Relaxed structures from a DFT study of Cl at the coincidence interface of Rh(111) with Ti-terminated TiN(111)

They can include metastable forms and reference structures, such as a clean host or a free molecule. Learned potentials proposed many of the starting structures, and made any amorphous part.

A periodic cell (ClN39Rh95Ti52), relaxed in r2SCAN with the first 42 atoms held:
187
Lattice="10.7495 0 0 -5.3747 9.3093 0 5.3747 -3.1031 22.6404" pbc="T T T"
N -0.007 6.211 18.443
N 8.236 -2.382 18.465
N 11.131 -1.672 18.489
N 14.062 -0.972 18.465
N 6.213 -0.243 18.474
N 9.096 0.505 18.489
N 11.999 1.18 18.489
N 4.157 1.887 18.52
N 7.029 2.67 18.52
N 9.928 3.368 18.465
N 2.043 4.051 18.474
N 4.915 4.766 18.52
N 7.847 5.515 18.474
Ti 10.742 0.004 19.644
Ti 12.8 -2.107 19.669
Ti 4.987 -1.451 19.657
Ti 7.885 -0.723 19.669
Ti 2.906 0.68 19.663
Ti 5.868 1.402 19.665
Ti 8.7 2.19 19.663
Ti 11.541 2.843 19.669
Ti 3.639 3.527 19.665
Ti 6.594 4.395 19.665
Ti 9.505 5.058 19.657
Ti 1.61 5.716 19.657
Ti 4.495 6.453 19.663
Rh 3.951 -0.752 21.787
Rh 6.628 -0.761 21.791
Rh 9.431 -0.79 21.755
Rh 12.085 -0.733 21.755
Rh 8.003 1.464 21.804
Rh 10.709 1.537 21.755
Rh 2.626 1.647 21.804
Rh 9.418 3.81 21.787
Rh 1.387 3.95 21.791
Rh 8.087 6.134 21.791
Rh -0.007 6.211 21.763
Rh 5.473 6.212 21.804
Rh 2.733 6.264 21.787
Rh 5.28 1.582 21.918
Rh 6.732 3.795 21.918
Rh 4.089 3.946 21.918
Rh 8.071 1.542 1.406
Rh -0.022 1.551 1.419
Rh 2.67 1.567 1.404
Rh 5.397 1.562 1.403
Rh -1.385 3.884 1.443
Rh 1.305 3.867 1.434
Rh 4.023 3.873 1.403
Rh 6.713 3.907 1.401
Rh 2.714 6.186 1.443
Rh 5.393 6.233 1.406
Rh -2.687 6.263 1.435
Rh 1.387 8.522 1.436
Rh 4.057 8.53 1.42
Rh -4.025 8.57 1.419
Rh -1.325 8.581 1.442
Rh 0.001 6.218 1.478
Rh 1.347 0.798 3.605
Rh 4.045 0.805 3.606
Rh 6.729 0.788 3.607
Rh 9.409 0.783 3.61
Rh -0.009 3.11 3.611
Rh 2.694 3.115 3.603
Rh 5.383 3.116 3.599
Rh 8.055 3.111 3.608
Rh -1.344 5.448 3.623
Rh 1.356 5.436 3.616
Rh 4.047 5.436 3.606
Rh 6.723 5.449 3.608
Rh -2.676 7.795 3.618
Rh 0.018 7.782 3.621
Rh 2.71 7.762 3.616
Rh 5.39 7.775 3.608
Rh 2.703 0.015 5.793
Rh 5.405 0.024 5.797
Rh 8.09 0.023 5.802
Rh 10.762 0.018 5.809
Rh 1.352 2.329 5.785
Rh 4.05 2.339 5.795
Rh 9.414 2.348 5.802
Rh 6.735 2.351 5.799
Rh -0.001 4.67 5.777
Rh 2.703 4.655 5.786
Rh 5.386 4.675 5.785
Rh 8.059 4.684 5.787
Rh -1.334 7.012 5.784
Rh 1.371 6.998 5.789
Rh 4.047 6.998 5.804
Rh 6.723 7.01 5.794
Rh 1.329 3.881 7.915
Rh 0.012 6.235 7.924
Rh 9.432 -0.767 8.009
Rh 4.087 -0.736 7.976
Rh 6.777 -0.747 7.97
Rh 12.121 -0.742 8.002
Rh 2.724 1.56 7.951
Rh 5.403 1.591 8.002
Rh 8.075 1.592 8
Rh 10.755 1.587 8.011
Rh 4.065 3.877 7.975
Rh 6.715 3.917 7.982
Rh 9.381 3.931 7.971
Rh 2.715 6.166 7.983
Rh 5.385 6.215 7.996
Rh 8.057 6.26 7.967
Rh 1.307 5.409 10.119
Rh -1.343 5.555 10.144
Rh 4.044 5.4 10.24
Rh 0.126 7.741 10.162
Rh 9.424 0.748 10.301
Rh 1.356 0.803 10.31
Rh 4.187 0.752 10.283
Rh 6.829 0.781 10.273
Rh -0.188 3.145 10.295
Rh 5.441 3.117 10.268
Rh 8.041 3.217 10.264
Rh 6.727 5.53 10.266
Rh 2.776 7.681 10.256
Rh 5.447 7.815 10.304
Rh -2.608 7.869 10.261
Cl 2.337 2.964 10.557
Ti 4.86 -1.41 12.404
Ti 7.817 -0.672 12.395
Ti 10.725 -0.014 12.423
Ti 2.859 0.667 12.422
Ti 5.739 1.452 12.403
Ti 8.666 2.109 12.387
Ti 3.761 3.611 12.384
Ti 6.595 4.261 12.398
Ti 9.496 4.919 12.402
Ti 1.698 5.798 12.411
Ti 4.56 6.462 12.392
Ti 7.404 7.119 12.4
Ti 0.805 2.848 12.462
N 0.429 4.551 13.55
N 9.475 -1.176 13.571
N 12.377 -0.509 13.58
N 4.523 0.24 13.6
N 7.411 0.974 13.599
N 10.331 1.669 13.586
N 2.497 2.375 13.563
N 5.35 3.104 13.603
N 8.247 3.796 13.589
N 3.307 5.264 13.576
N 6.173 5.947 13.593
N -1.678 6.641 13.55
N 1.198 7.427 13.551
Ti 11.139 -1.677 14.794
Ti 3.284 -0.974 14.787
Ti 6.181 -0.231 14.775
Ti 9.081 0.494 14.795
Ti 11.989 1.181 14.802
Ti 4.12 1.903 14.788
Ti 7.011 2.636 14.786
Ti 9.914 3.341 14.784
Ti 2.068 4.056 14.766
Ti 4.937 4.772 14.783
Ti 7.833 5.478 14.778
Ti -0.016 6.2 14.754
Ti 2.881 6.934 14.776
N 12.796 -2.159 16.029
N 4.948 -1.435 16.019
N 7.839 -0.706 16.027
N 10.737 0 16.032
N 2.888 0.708 16.035
N 5.777 1.438 16.045
N 8.672 2.16 16.037
N 11.577 2.865 16.026
N 3.709 3.578 16.039
N 6.595 4.298 16.045
N 9.498 5.013 16.02
N 1.642 5.731 16.014
N 4.524 6.445 16.034
Ti 6.599 -1.9 17.276
Ti 9.488 -1.182 17.269
Ti 12.393 -0.487 17.267
Ti 4.545 0.236 17.287
Ti 7.442 0.968 17.287
Ti 10.338 1.68 17.27
Ti 2.474 2.377 17.287
Ti 5.365 3.108 17.315
Ti 8.261 3.833 17.288
Ti 0.413 4.54 17.275
Ti 3.288 5.252 17.286
Ti 6.179 5.974 17.286
Ti 9.084 6.677 17.276

A periodic cell (ClN39Rh95Ti52), relaxed in r2SCAN with the first 42 atoms held:
187
Lattice="10.7495 0 0 -5.3747 9.3093 0 5.3747 -3.1031 22.6404" pbc="T T T"
N -0.007 6.211 18.443
N 8.236 -2.382 18.465
N 11.131 -1.672 18.489
N 14.062 -0.972 18.465
N 6.213 -0.243 18.474
N 9.096 0.505 18.489
N 11.999 1.18 18.489
N 4.157 1.887 18.52
N 7.029 2.67 18.52
N 9.928 3.368 18.465
N 2.043 4.051 18.474
N 4.915 4.766 18.52
N 7.847 5.515 18.474
Ti 10.742 0.004 19.644
Ti 12.8 -2.107 19.669
Ti 4.987 -1.451 19.657
Ti 7.885 -0.723 19.669
Ti 2.906 0.68 19.663
Ti 5.868 1.402 19.665
Ti 8.7 2.19 19.663
Ti 11.541 2.843 19.669
Ti 3.639 3.527 19.665
Ti 6.594 4.395 19.665
Ti 9.505 5.058 19.657
Ti 1.61 5.716 19.657
Ti 4.495 6.453 19.663
Rh 3.951 -0.752 21.787
Rh 6.628 -0.761 21.791
Rh 9.431 -0.79 21.755
Rh 12.085 -0.733 21.755
Rh 8.003 1.464 21.804
Rh 10.709 1.537 21.755
Rh 2.626 1.647 21.804
Rh 9.418 3.81 21.787
Rh 1.387 3.95 21.791
Rh 8.087 6.134 21.791
Rh -0.007 6.211 21.763
Rh 5.473 6.212 21.804
Rh 2.733 6.264 21.787
Rh 5.28 1.582 21.918
Rh 6.732 3.795 21.918
Rh 4.089 3.946 21.918
Rh -0.032 1.548 1.421
Rh 8.058 1.542 1.406
Rh 2.659 1.564 1.407
Rh 5.383 1.56 1.401
Rh -1.394 3.882 1.443
Rh 1.295 3.863 1.438
Rh 4.011 3.869 1.404
Rh 6.7 3.904 1.403
Rh 2.703 6.181 1.443
Rh 5.379 6.229 1.407
Rh -2.696 6.26 1.436
Rh 1.374 8.519 1.436
Rh 4.045 8.527 1.419
Rh -4.038 8.568 1.423
Rh -1.339 8.582 1.442
Rh -0.009 6.214 1.48
Rh 1.327 0.793 3.614
Rh 4.026 0.8 3.608
Rh 6.711 0.786 3.604
Rh 9.389 0.781 3.605
Rh -0.029 3.109 3.615
Rh 2.673 3.116 3.61
Rh 5.364 3.117 3.599
Rh 8.036 3.111 3.611
Rh -1.367 5.444 3.625
Rh 1.333 5.433 3.623
Rh 4.03 5.432 3.607
Rh 6.706 5.444 3.609
Rh -2.698 7.783 3.616
Rh -0.004 7.774 3.621
Rh 2.689 7.758 3.613
Rh 5.37 7.767 3.608
Rh 2.681 0.017 5.797
Rh 5.37 0.025 5.782
Rh 8.062 0.021 5.791
Rh 10.743 0.017 5.793
Rh 1.329 2.33 5.796
Rh 4.021 2.332 5.793
Rh 6.707 2.35 5.798
Rh 9.391 2.345 5.802
Rh 2.673 4.65 5.797
Rh -0.022 4.661 5.794
Rh 5.351 4.666 5.8
Rh 8.034 4.678 5.799
Rh -1.36 7.004 5.792
Rh 1.339 6.995 5.79
Rh 4.015 6.992 5.795
Rh 6.694 7.005 5.802
Rh 6.73 -0.738 7.948
Rh 9.399 -0.759 7.953
Rh 4.061 -0.74 7.972
Rh 12.096 -0.74 7.999
Rh 2.695 1.559 8
Rh 5.381 1.577 7.988
Rh 8.036 1.577 8.003
Rh 10.718 1.563 8
Rh 1.319 3.851 7.967
Rh 4.011 3.866 7.986
Rh 6.678 3.913 7.992
Rh 9.35 3.919 7.978
Rh -0.005 6.231 7.953
Rh 2.655 6.181 7.966
Rh 5.33 6.213 7.999
Rh 8.016 6.253 7.969
Rh -1.395 5.548 10.143
Rh 0.126 7.746 10.134
Rh 6.774 0.81 10.245
Rh 1.187 5.311 10.17
Rh 1.311 0.815 10.295
Rh 4.118 0.77 10.267
Rh 9.397 0.811 10.272
Rh 2.617 3.039 10.265
Rh -0.13 3.094 10.262
Rh 5.357 3.116 10.3
Rh 8.01 3.206 10.27
Rh 3.933 5.297 10.264
Rh 6.679 5.512 10.279
Rh 5.473 7.83 10.294
Rh -2.63 7.867 10.25
Cl 3.19 7.454 10.609
Ti 4.869 -1.399 12.386
Ti 7.767 -0.636 12.41
Ti 10.746 0.01 12.424
Ti 2.851 0.73 12.388
Ti 5.739 1.454 12.403
Ti 8.679 2.112 12.385
Ti 0.869 2.857 12.401
Ti 3.75 3.594 12.411
Ti 6.609 4.252 12.407
Ti 9.517 4.924 12.387
Ti 1.686 5.751 12.421
Ti 7.413 7.127 12.397
Ti 4.606 6.44 12.46
N 0.441 4.543 13.549
N -1.67 6.646 13.54
N 1.202 7.414 13.538
N 9.48 -1.175 13.555
N 12.391 -0.498 13.569
N 4.517 0.243 13.583
N 7.419 0.986 13.593
N 10.349 1.682 13.572
N 2.5 2.387 13.598
N 5.369 3.101 13.62
N 8.266 3.799 13.587
N 3.315 5.263 13.588
N 6.2 5.942 13.607
Ti -0.008 6.212 14.746
Ti 11.147 -1.673 14.797
Ti 3.289 -0.962 14.775
Ti 6.189 -0.241 14.763
Ti 9.091 0.484 14.787
Ti 11.995 1.188 14.792
Ti 4.134 1.902 14.789
Ti 7.026 2.627 14.787
Ti 9.929 3.341 14.777
Ti 2.078 4.061 14.78
Ti 4.948 4.767 14.794
Ti 7.84 5.483 14.775
Ti 2.884 6.942 14.775
N 12.803 -2.155 16.027
N 4.95 -1.432 16.016
N 7.842 -0.704 16.021
N 10.741 0.003 16.029
N 2.892 0.708 16.036
N 5.784 1.435 16.045
N 8.684 2.158 16.033
N 11.581 2.866 16.026
N 3.716 3.577 16.049
N 6.606 4.295 16.048
N 9.507 5.014 16.014
N 1.646 5.736 16.015
N 4.529 6.449 16.036
Ti 6.601 -1.901 17.274
Ti 9.491 -1.183 17.27
Ti 12.395 -0.487 17.267
Ti 4.548 0.234 17.287
Ti 7.444 0.969 17.283
Ti 10.339 1.68 17.267
Ti 2.477 2.376 17.285
Ti 5.368 3.107 17.318
Ti 8.265 3.833 17.288
Ti 0.415 4.541 17.275
Ti 3.29 5.253 17.291
Ti 6.182 5.975 17.286
Ti 9.086 6.678 17.274

A periodic cell (ClN39Rh95Ti52), relaxed in r2SCAN with the first 42 atoms held:
187
Lattice="10.7495 0 0 -5.3747 9.3093 0 5.3747 -3.1031 22.6404" pbc="T T T"
N -0.007 6.211 18.443
N 8.236 -2.382 18.465
N 11.131 -1.672 18.489
N 14.062 -0.972 18.465
N 6.213 -0.243 18.474
N 9.096 0.505 18.489
N 11.999 1.18 18.489
N 4.157 1.887 18.52
N 7.029 2.67 18.52
N 9.928 3.368 18.465
N 2.043 4.051 18.474
N 4.915 4.766 18.52
N 7.847 5.515 18.474
Ti 10.742 0.004 19.644
Ti 12.8 -2.107 19.669
Ti 4.987 -1.451 19.657
Ti 7.885 -0.723 19.669
Ti 2.906 0.68 19.663
Ti 5.868 1.402 19.665
Ti 8.7 2.19 19.663
Ti 11.541 2.843 19.669
Ti 3.639 3.527 19.665
Ti 6.594 4.395 19.665
Ti 9.505 5.058 19.657
Ti 1.61 5.716 19.657
Ti 4.495 6.453 19.663
Rh 3.951 -0.752 21.787
Rh 6.628 -0.761 21.791
Rh 9.431 -0.79 21.755
Rh 12.085 -0.733 21.755
Rh 8.003 1.464 21.804
Rh 10.709 1.537 21.755
Rh 2.626 1.647 21.804
Rh 9.418 3.81 21.787
Rh 1.387 3.95 21.791
Rh 8.087 6.134 21.791
Rh -0.007 6.211 21.763
Rh 5.473 6.212 21.804
Rh 2.733 6.264 21.787
Rh 5.28 1.582 21.918
Rh 6.732 3.795 21.918
Rh 4.089 3.946 21.918
Rh -0.039 1.55 1.419
Rh 8.056 1.542 1.406
Rh 2.653 1.566 1.405
Rh 5.381 1.56 1.402
Rh -1.399 3.883 1.442
Rh 1.288 3.867 1.436
Rh 4.007 3.872 1.404
Rh 6.697 3.905 1.404
Rh 2.699 6.182 1.444
Rh 5.376 6.23 1.408
Rh -2.699 6.26 1.433
Rh 1.371 8.519 1.437
Rh 4.04 8.527 1.42
Rh -4.043 8.569 1.42
Rh -1.342 8.581 1.44
Rh -0.013 6.213 1.477
Rh 1.321 0.794 3.605
Rh 4.017 0.801 3.603
Rh 6.703 0.785 3.605
Rh 9.382 0.781 3.608
Rh -0.034 3.109 3.618
Rh 2.668 3.113 3.605
Rh 5.354 3.116 3.599
Rh 8.025 3.111 3.612
Rh 1.33 5.433 3.621
Rh 4.024 5.434 3.612
Rh 6.696 5.447 3.605
Rh -1.373 5.45 3.623
Rh -2.705 7.789 3.61
Rh -0.008 7.78 3.618
Rh 2.685 7.76 3.617
Rh 5.364 7.771 3.611
Rh 2.666 0.015 5.793
Rh 5.367 0.021 5.791
Rh 8.055 0.02 5.803
Rh 10.725 0.015 5.808
Rh 1.307 2.333 5.784
Rh 4.007 2.333 5.789
Rh 9.376 2.345 5.798
Rh 6.702 2.352 5.796
Rh -0.033 4.664 5.786
Rh 2.661 4.654 5.794
Rh 5.344 4.67 5.802
Rh 8.028 4.683 5.79
Rh -1.37 7.002 5.775
Rh 1.334 6.994 5.788
Rh 4.01 6.994 5.806
Rh 6.684 7.008 5.799
Rh 4.046 -0.758 7.948
Rh 5.375 1.577 7.948
Rh -0.031 6.22 7.931
Rh 9.385 -0.776 8.006
Rh 6.715 -0.747 7.976
Rh 12.087 -0.737 8.017
Rh 2.649 1.565 7.957
Rh 8.029 1.595 8.007
Rh 10.699 1.574 8.001
Rh 1.296 3.865 7.959
Rh 3.998 3.861 7.985
Rh 6.682 3.92 7.978
Rh 9.342 3.926 7.98
Rh 2.659 6.177 7.977
Rh 5.334 6.208 8.005
Rh 8.015 6.262 7.965
Rh 1.253 5.378 10.149
Rh 0.089 7.729 10.146
Rh 2.723 -1.377 10.242
Rh -1.394 5.574 10.155
Rh 6.814 0.748 10.278
Rh 1.201 0.809 10.275
Rh 9.364 0.76 10.313
Rh -0.136 3.129 10.258
Rh 2.569 3.065 10.258
Rh 5.415 3.201 10.299
Rh 8.024 3.219 10.27
Rh 3.947 5.395 10.267
Rh 6.68 5.54 10.27
Rh 2.719 7.682 10.252
Rh 5.383 7.795 10.302
Cl 4.217 1.229 10.565
Ti 4.897 -1.462 12.407
Ti 7.839 -0.678 12.402
Ti 10.748 -0.001 12.417
Ti 2.821 0.712 12.408
Ti 8.691 2.121 12.394
Ti 0.86 2.857 12.403
Ti 3.75 3.627 12.43
Ti 6.624 4.263 12.418
Ti 9.527 4.917 12.395
Ti 1.726 5.78 12.399
Ti 4.581 6.474 12.389
Ti 7.424 7.121 12.383
Ti 5.803 1.472 12.451
N 4.536 0.237 13.536
N 0.452 4.542 13.547
N -1.669 6.639 13.549
N 9.491 -1.177 13.573
N 12.392 -0.504 13.566
N 7.439 0.976 13.605
N 10.355 1.677 13.575
N 2.505 2.389 13.59
N 5.371 3.112 13.623
N 8.272 3.803 13.596
N 3.325 5.266 13.593
N 6.19 5.952 13.596
N 1.222 7.42 13.551
Ti 11.155 -1.671 14.789
Ti 3.299 -0.963 14.774
Ti 6.189 -0.236 14.776
Ti 9.09 0.492 14.794
Ti 12 1.189 14.79
Ti 4.137 1.898 14.782
Ti 7.029 2.64 14.799
Ti 9.931 3.341 14.783
Ti 2.074 4.052 14.777
Ti 4.956 4.774 14.793
Ti 7.853 5.487 14.775
Ti -0.001 6.199 14.752
Ti 2.891 6.933 14.778
N 12.807 -2.153 16.025
N 4.954 -1.433 16.014
N 7.846 -0.704 16.026
N 10.746 0.003 16.03
N 2.897 0.707 16.029
N 5.785 1.436 16.044
N 8.685 2.16 16.039
N 11.584 2.864 16.028
N 3.72 3.577 16.045
N 6.608 4.302 16.05
N 9.508 5.014 16.019
N 1.65 5.731 16.017
N 4.535 6.45 16.036
Ti 6.604 -1.898 17.273
Ti 9.494 -1.183 17.269
Ti 12.398 -0.488 17.267
Ti 4.55 0.235 17.288
Ti 7.447 0.969 17.287
Ti 10.342 1.68 17.27
Ti 2.479 2.375 17.284
Ti 5.369 3.106 17.318
Ti 8.266 3.835 17.289
Ti 0.417 4.542 17.276
Ti 3.291 5.252 17.29
Ti 6.182 5.975 17.286
Ti 9.088 6.68 17.271

A periodic cell (ClN39Rh95Ti52), relaxed in r2SCAN with the first 42 atoms held:
187
Lattice="10.7495 0 0 -5.3747 9.3093 0 5.3747 -3.1031 22.6404" pbc="T T T"
N -0.007 6.211 18.443
N 8.236 -2.382 18.465
N 11.131 -1.672 18.489
N 14.062 -0.972 18.465
N 6.213 -0.243 18.474
N 9.096 0.505 18.489
N 11.999 1.18 18.489
N 4.157 1.887 18.52
N 7.029 2.67 18.52
N 9.928 3.368 18.465
N 2.043 4.051 18.474
N 4.915 4.766 18.52
N 7.847 5.515 18.474
Ti 10.742 0.004 19.644
Ti 12.8 -2.107 19.669
Ti 4.987 -1.451 19.657
Ti 7.885 -0.723 19.669
Ti 2.906 0.68 19.663
Ti 5.868 1.402 19.665
Ti 8.7 2.19 19.663
Ti 11.541 2.843 19.669
Ti 3.639 3.527 19.665
Ti 6.594 4.395 19.665
Ti 9.505 5.058 19.657
Ti 1.61 5.716 19.657
Ti 4.495 6.453 19.663
Rh 3.951 -0.752 21.787
Rh 6.628 -0.761 21.791
Rh 9.431 -0.79 21.755
Rh 12.085 -0.733 21.755
Rh 8.003 1.464 21.804
Rh 10.709 1.537 21.755
Rh 2.626 1.647 21.804
Rh 9.418 3.81 21.787
Rh 1.387 3.95 21.791
Rh 8.087 6.134 21.791
Rh -0.007 6.211 21.763
Rh 5.473 6.212 21.804
Rh 2.733 6.264 21.787
Rh 5.28 1.582 21.918
Rh 6.732 3.795 21.918
Rh 4.089 3.946 21.918
Rh -0.031 1.546 1.417
Rh 8.062 1.538 1.406
Rh 2.66 1.563 1.407
Rh 5.387 1.558 1.401
Rh -1.391 3.881 1.44
Rh 1.295 3.863 1.434
Rh 4.014 3.869 1.401
Rh 6.703 3.902 1.402
Rh 2.705 6.179 1.44
Rh 5.382 6.228 1.406
Rh -2.693 6.259 1.434
Rh 1.377 8.515 1.434
Rh 4.047 8.525 1.418
Rh -4.036 8.567 1.418
Rh -1.334 8.577 1.44
Rh -0.007 6.213 1.478
Rh 1.332 0.791 3.607
Rh 4.026 0.799 3.603
Rh 6.717 0.784 3.603
Rh 9.396 0.776 3.608
Rh -0.024 3.101 3.61
Rh 2.679 3.106 3.605
Rh 5.367 3.11 3.6
Rh 8.041 3.104 3.605
Rh -1.366 5.44 3.618
Rh 1.343 5.424 3.619
Rh 4.037 5.429 3.605
Rh 6.708 5.442 3.603
Rh -2.694 7.785 3.61
Rh 0.002 7.778 3.619
Rh 2.698 7.755 3.611
Rh 5.377 7.767 3.608
Rh 2.68 0.013 5.8
Rh 5.382 0.009 5.778
Rh 8.072 0.013 5.798
Rh 10.742 0.008 5.808
Rh 1.331 2.321 5.799
Rh 4.028 2.327 5.795
Rh 6.716 2.344 5.795
Rh 9.396 2.335 5.801
Rh 2.674 4.65 5.777
Rh -0.015 4.656 5.774
Rh 5.359 4.663 5.794
Rh 8.047 4.676 5.777
Rh -1.354 7.002 5.774
Rh 1.348 6.987 5.774
Rh 4.028 6.989 5.801
Rh 6.7 7.003 5.799
Rh -0.009 6.216 7.915
Rh 6.746 -0.766 7.956
Rh 9.408 -0.783 8.008
Rh 4.059 -0.749 7.956
Rh 12.095 -0.748 8.007
Rh 2.708 1.569 8.014
Rh 5.392 1.557 7.958
Rh 8.034 1.584 8.014
Rh 10.722 1.561 8.007
Rh 1.318 3.859 7.956
Rh 4.008 3.87 7.957
Rh 6.703 3.911 7.96
Rh 9.365 3.913 7.958
Rh 2.676 6.177 7.957
Rh 5.359 6.186 8.013
Rh 8.037 6.247 7.957
Rh 1.27 5.395 10.119
Rh -1.358 5.528 10.129
Rh 0.07 7.737 10.12
Rh 4.093 0.757 10.231
Rh 8.05 3.189 10.229
Rh 3.967 5.395 10.229
Rh 6.826 0.673 10.267
Rh 9.409 0.749 10.303
Rh 1.301 0.801 10.304
Rh -0.131 3.122 10.269
Rh 2.524 3.076 10.266
Rh 6.754 5.594 10.267
Rh 2.74 7.655 10.268
Rh 5.399 7.796 10.304
Rh -2.626 7.876 10.27
Cl 5.362 3.108 10.702
Ti 4.879 -1.395 12.392
Ti 7.833 -0.68 12.409
Ti 10.74 0.002 12.418
Ti 2.852 0.729 12.392
Ti 5.769 1.424 12.436
Ti 8.681 2.116 12.39
Ti 0.852 2.862 12.41
Ti 3.708 3.599 12.437
Ti 6.625 4.296 12.435
Ti 9.506 4.933 12.393
Ti 1.715 5.778 12.393
Ti 4.568 6.471 12.392
Ti 7.413 7.137 12.41
N 0.435 4.55 13.541
N -1.667 6.655 13.542
N 1.207 7.422 13.54
N 9.489 -1.178 13.575
N 12.39 -0.49 13.575
N 4.525 0.249 13.589
N 7.425 0.975 13.603
N 10.345 1.678 13.575
N 2.492 2.389 13.603
N 5.367 3.106 13.611
N 8.261 3.805 13.59
N 3.314 5.264 13.589
N 6.183 5.955 13.603
Ti -0.009 6.209 14.747
Ti 11.145 -1.674 14.796
Ti 3.295 -0.958 14.777
Ti 6.19 -0.237 14.782
Ti 9.087 0.494 14.796
Ti 11.992 1.191 14.796
Ti 4.133 1.905 14.796
Ti 7.023 2.639 14.797
Ti 9.921 3.346 14.777
Ti 2.06 4.065 14.782
Ti 4.944 4.776 14.796
Ti 7.85 5.489 14.782
Ti 2.883 6.933 14.776
N 12.803 -2.151 16.028
N 4.952 -1.432 16.017
N 7.844 -0.705 16.028
N 10.742 0.004 16.031
N 2.892 0.71 16.036
N 5.784 1.438 16.046
N 8.681 2.162 16.036
N 11.577 2.867 16.028
N 3.714 3.58 16.046
N 6.604 4.302 16.046
N 9.505 5.017 16.017
N 1.644 5.736 16.017
N 4.529 6.449 16.036
Ti 6.602 -1.9 17.275
Ti 9.491 -1.183 17.268
Ti 12.396 -0.486 17.269
Ti 4.548 0.236 17.288
Ti 7.445 0.97 17.288
Ti 10.339 1.682 17.269
Ti 2.477 2.377 17.287
Ti 5.368 3.108 17.32
Ti 8.264 3.834 17.287
Ti 0.413 4.542 17.275
Ti 3.29 5.253 17.288
Ti 6.181 5.975 17.287
Ti 9.087 6.68 17.275
